Relaxed structures from a DFT study of an O vacancy holding one H in amorphous In-Ga-Zn oxide (In:Ga:Zn = 1:2:1)

They can include metastable forms and reference structures, such as a clean host or a free molecule. Learned potentials proposed many of the starting structures, and made any amorphous part.

A periodic cell (Ga36HIn18O98Zn18, charge +1), relaxed in r2SCAN:
171
Lattice="13.0226 0 0 0 13.0226 0 0 0 13.0226" pbc="T T T"
Ga 3.921 2.703 0.017
O 11.01 12.978 0.082
O 0.871 12.173 0.229
Zn 7.09 1.541 0.287
O 2.062 6.564 0.485
O 6.521 9.201 0.544
Zn 9.019 6.868 0.63
Ga 6.008 7.405 0.567
O 4.04 11.154 0.671
O 10.867 2.91 0.856
O 7.337 3.579 0.923
Ga 10.924 9.176 0.941
O 5.987 0.024 1.05
Zn 2.201 11.035 1.1
O 1.356 9.349 1.389
O 8.612 1.211 1.592
O 9.884 5.401 1.61
O 11.935 7.717 1.589
O 9.277 8.554 1.638
In 12.315 12.203 1.585
O 4.584 2.432 1.741
In 5.918 10.96 1.653
In 9.12 3.223 2.085
In 5.59 4.389 2.1
O 11.347 10.516 2.108
In 1.623 5.506 2.199
O 5.878 6.569 2.208
Zn 12.443 2.907 2.275
Ga 11.458 6.094 2.317
O 7.996 11.342 2.255
O 12.747 4.807 2.411
O 1.396 2.361 2.639
O 3.36 4.62 2.727
Zn 5.081 0.625 2.754
Zn 0.294 8.513 2.759
Ga 8.231 0.049 2.924
O 12.281 0.872 2.936
Ga 8.682 9.751 2.856
Ga 3.178 2.793 2.97
O 1.079 11.922 3.038
O 5.18 11.604 3.537
Ga 1.171 0.762 3.557
O 10.709 3.072 3.581
O 1.185 6.972 3.572
O 6.974 9.075 3.555
Ga 5.692 7.659 3.679
O 4.147 8.619 3.736
O 3.447 1.129 3.811
O 8.062 3.901 3.829
O 6.788 0.709 3.884
O 9.696 0.014 4.122
O 5.27 3.644 4.065
Ga 10.985 1.373 4.228
O 11.097 6.42 4.184
Zn 3.764 10.537 4.242
H 6.842 9.633 4.342
Ga 0.505 10.784 4.419
O 12.55 9.182 4.484
O 9.555 9.808 4.468
Zn 10.769 8.323 4.667
In 9.681 4.835 4.759
In 2.651 7.697 4.886
In 6.811 2.572 4.994
O 2.065 10.035 5.029
O 5.935 6.57 5.092
Ga 4.927 5.017 5.263
Zn 12.889 5.991 5.253
In 10.372 11.496 5.337
Ga 5.905 12.183 5.345
O 1.255 0.844 5.389
O 0.606 4.2 5.512
O 3.252 5.626 5.585
O 12.428 11.649 5.619
In 3.309 0.851 5.946
O 11.631 1.253 5.925
O 3.977 11.835 5.927
O 8.899 6.301 6.109
O 5.556 0.955 6.203
O 1.055 7.25 6.202
Zn 12.23 3.122 6.297
O 10.361 3.684 6.279
Ga 2.19 4.301 6.396
Ga 13.016 0.129 6.649
O 8.004 2.038 6.589
O 3.302 2.847 6.629
O 6.006 4.341 6.63
Zn 12.844 8.71 6.593
Zn 7.079 6.052 6.676
O 3.616 8.546 6.661
O 10.845 8.623 6.829
O 11.806 6.039 7.085
In 2.666 10.595 7.115
Ga 10.212 6.828 7.292
Zn 7.03 10.977 7.27
O 10.202 11.569 7.419
Ga 9.382 2.875 7.524
O 1.552 12.468 7.55
Ga 6.871 0.973 7.614
Zn 4.845 3.251 7.788
Ga 4.986 8.436 7.878
O 1.073 9.378 7.922
O 8.287 9.562 7.938
In 2.156 7.314 7.974
O 2.065 5.122 8.103
O 6.434 7.325 8.059
Ga 10.089 9.845 8.078
O 12.495 3.296 8.176
O 5.432 10.195 8.195
O 12.26 0.325 8.453
O 7.364 12.486 8.475
O 9.464 1.462 8.713
Ga 10.45 12.96 8.702
O 6.047 2.028 8.831
In 12.855 5.248 8.758
O 9.092 4.051 8.934
O 9.21 6.929 8.922
Ga 7.783 8.141 8.966
O 3.79 7.88 9.151
O 2.886 11.016 9.26
Ga 1.356 12.177 9.376
O 0.701 7.06 9.469
O 4.059 3.496 9.611
In 12.815 2.057 9.731
O 10.821 9.373 9.701
Ga 2.62 4.574 9.847
Ga 4.623 10.822 9.759
Ga 9.617 5.432 10.016
In 0.819 9.043 10.082
O 11.394 5.795 10.155
O 0.97 3.877 10.348
O 0.302 11.011 10.327
O 10.143 12.152 10.319
Ga 5.525 2.744 10.424
Zn 7.078 12.7 10.36
O 1.25 0.668 10.455
In 8.929 2.608 10.52
O 5.144 12.368 10.569
O 6.981 3.745 10.847
O 7.984 8.691 10.752
Zn 11.56 11.004 10.837
O 11.04 2.222 10.942
O 3.177 5.98 10.865
O 5.186 9.426 10.882
Ga 3.882 7.923 10.982
Ga 9.807 8.828 11.145
O 2.398 8.879 11.512
O 8.099 0.978 11.603
Ga 12.015 6.725 11.641
O 9.201 4.597 11.651
Ga 6.76 9.692 11.777
O 12.882 8.302 11.937
O 7.459 11.365 11.861
O 5.308 1.886 12.04
O 10.268 7.369 12.147
Ga 1.319 0.659 12.328
Zn 0.731 3.945 12.296
In 9.28 12.25 12.261
Ga 7.06 4.653 12.415
O 10.382 10.155 12.373
In 4.585 12.804 12.495
Ga 11.4 1.681 12.644
Ga 3.503 5.63 12.64
O 4.521 7.278 12.601
O 0.189 2.049 12.742
O 12.438 5.299 12.698
O 7.362 6.439 12.796
O 2.991 1.048 12.884
O 2.585 3.959 12.898
Zn 10.687 4.563 12.864
O 5.104 4.609 13.019
Ga 1.457 8.228 12.972

A periodic cell (Ga36HIn18O98Zn18, charge +1), relaxed in HSE06:
171
Lattice="13.0226 0 0 0 13.0226 0 0 0 13.0226" pbc="T T T"
O 10.992 12.985 0.09
O 0.862 12.186 0.229
Zn 7.111 1.543 0.293
O 2.086 6.557 0.484
O 6.495 9.216 0.542
Zn 9.025 6.867 0.65
Ga 6.003 7.412 0.57
O 4.047 11.177 0.656
O 10.862 2.905 0.864
O 7.333 3.588 0.943
O 5.988 0.03 1.038
Ga 10.902 9.18 0.951
Zn 2.201 11.018 1.038
O 1.362 9.339 1.356
O 8.604 1.231 1.629
O 9.9 5.402 1.621
O 11.911 7.722 1.602
O 9.256 8.572 1.645
In 5.907 10.981 1.65
In 12.307 12.196 1.573
O 4.555 2.433 1.717
In 9.123 3.23 2.101
In 5.548 4.39 2.084
O 11.356 10.517 2.095
In 1.642 5.543 2.212
O 5.837 6.581 2.208
Zn 12.429 2.928 2.295
Ga 11.468 6.094 2.335
O 7.973 11.344 2.287
O 12.775 4.829 2.401
O 1.357 2.306 2.634
O 3.329 4.577 2.726
Zn 0.295 8.524 2.739
Zn 5.093 0.644 2.751
Ga 8.226 0.052 2.94
O 12.244 0.839 2.937
Ga 3.126 2.757 2.921
Ga 8.661 9.754 2.876
O 1.045 11.912 3.044
O 1.227 7.017 3.55
O 5.175 11.609 3.528
Ga 1.095 0.733 3.568
O 10.732 3.071 3.581
O 6.978 9.068 3.591
Ga 5.687 7.665 3.685
O 3.481 1.159 3.809
O 4.149 8.624 3.76
O 6.786 0.721 3.89
O 8.117 3.883 3.86
O 5.334 3.69 4.046
O 9.677 0.024 4.153
Ga 10.973 1.372 4.23
O 11.102 6.41 4.198
Zn 3.77 10.539 4.263
H 6.829 9.637 4.362
Ga 0.499 10.787 4.433
O 12.562 9.182 4.481
O 9.569 9.819 4.465
Zn 10.785 8.334 4.672
In 9.698 4.834 4.787
In 2.653 7.705 4.895
In 6.825 2.58 4.984
O 2.059 10.052 5.049
O 5.938 6.583 5.096
Ga 4.941 5.027 5.257
Zn 12.872 5.977 5.307
In 10.359 11.503 5.341
Ga 5.902 12.194 5.337
O 1.271 0.799 5.386
O 0.608 4.197 5.529
O 3.259 5.622 5.562
O 12.405 11.644 5.618
In 3.324 0.868 5.907
O 11.663 1.255 5.904
O 3.971 11.852 5.931
O 8.908 6.287 6.127
O 5.556 0.964 6.195
O 1.059 7.248 6.197
Zn 12.232 3.116 6.325
O 10.356 3.66 6.284
Ga 2.202 4.306 6.388
Ga 13.012 0.113 6.649
O 7.981 2.06 6.6
O 3.292 2.841 6.63
O 5.993 4.355 6.636
Zn 12.86 8.719 6.599
Zn 7.075 6.062 6.681
O 3.613 8.546 6.666
O 10.853 8.618 6.841
O 11.798 6.03 7.108
In 2.663 10.606 7.116
Ga 10.212 6.832 7.305
Zn 7.03 10.976 7.283
O 10.193 11.565 7.416
Ga 9.364 2.877 7.533
Ga 6.852 0.98 7.608
O 1.512 12.429 7.559
Zn 4.837 3.253 7.785
Ga 4.983 8.439 7.881
O 1.096 9.367 7.929
O 8.288 9.551 7.944
In 2.164 7.311 7.963
O 2.078 5.128 8.092
O 6.434 7.337 8.067
Ga 10.084 9.843 8.075
O 12.493 3.308 8.2
O 5.428 10.193 8.196
O 12.242 0.346 8.437
O 7.357 12.5 8.469
O 9.46 1.465 8.717
Ga 10.446 12.965 8.691
O 6.032 2.024 8.833
In 12.861 5.248 8.771
O 9.094 4.045 8.947
O 9.205 6.919 8.928
Ga 7.786 8.136 8.975
O 3.792 7.87 9.144
O 2.901 11.035 9.249
O 0.713 7.056 9.438
Ga 1.355 12.158 9.38
O 4.077 3.524 9.614
In 12.804 2.051 9.728
O 10.793 9.366 9.702
Ga 2.625 4.58 9.835
Ga 4.627 10.822 9.758
Ga 9.626 5.425 10.019
O 11.396 5.814 10.15
In 0.842 9.02 10.077
O 0.982 3.873 10.331
O 0.311 10.977 10.316
O 10.175 12.15 10.306
O 1.218 0.651 10.447
Ga 5.537 2.763 10.418
Zn 7.079 12.705 10.357
In 8.943 2.611 10.527
O 5.157 12.35 10.588
O 7.978 8.68 10.76
Zn 11.566 10.967 10.819
O 11.041 2.21 10.947
O 6.995 3.743 10.868
O 3.172 5.985 10.856
O 5.194 9.425 10.872
Ga 3.893 7.919 10.97
Ga 9.796 8.822 11.153
O 2.409 8.87 11.502
O 8.118 0.98 11.604
O 9.218 4.595 11.648
Ga 12.002 6.719 11.651
Ga 6.758 9.697 11.776
O 7.495 11.353 11.839
O 12.906 8.271 11.915
O 5.306 1.895 12.024
O 10.27 7.375 12.161
In 9.302 12.249 12.217
Ga 1.31 0.66 12.315
Zn 0.74 3.942 12.277
Ga 7.055 4.654 12.434
O 10.387 10.145 12.37
In 4.591 12.819 12.489
Ga 3.51 5.626 12.62
O 4.54 7.266 12.576
Ga 11.399 1.681 12.651
O 0.184 2.048 12.722
O 12.438 5.289 12.683
O 2.99 1.045 12.836
O 7.364 6.435 12.829
O 2.6 3.956 12.86
Zn 10.69 4.558 12.879
Ga 3.916 2.695 13.012
O 5.108 4.618 13.019
Ga 1.47 8.208 12.955
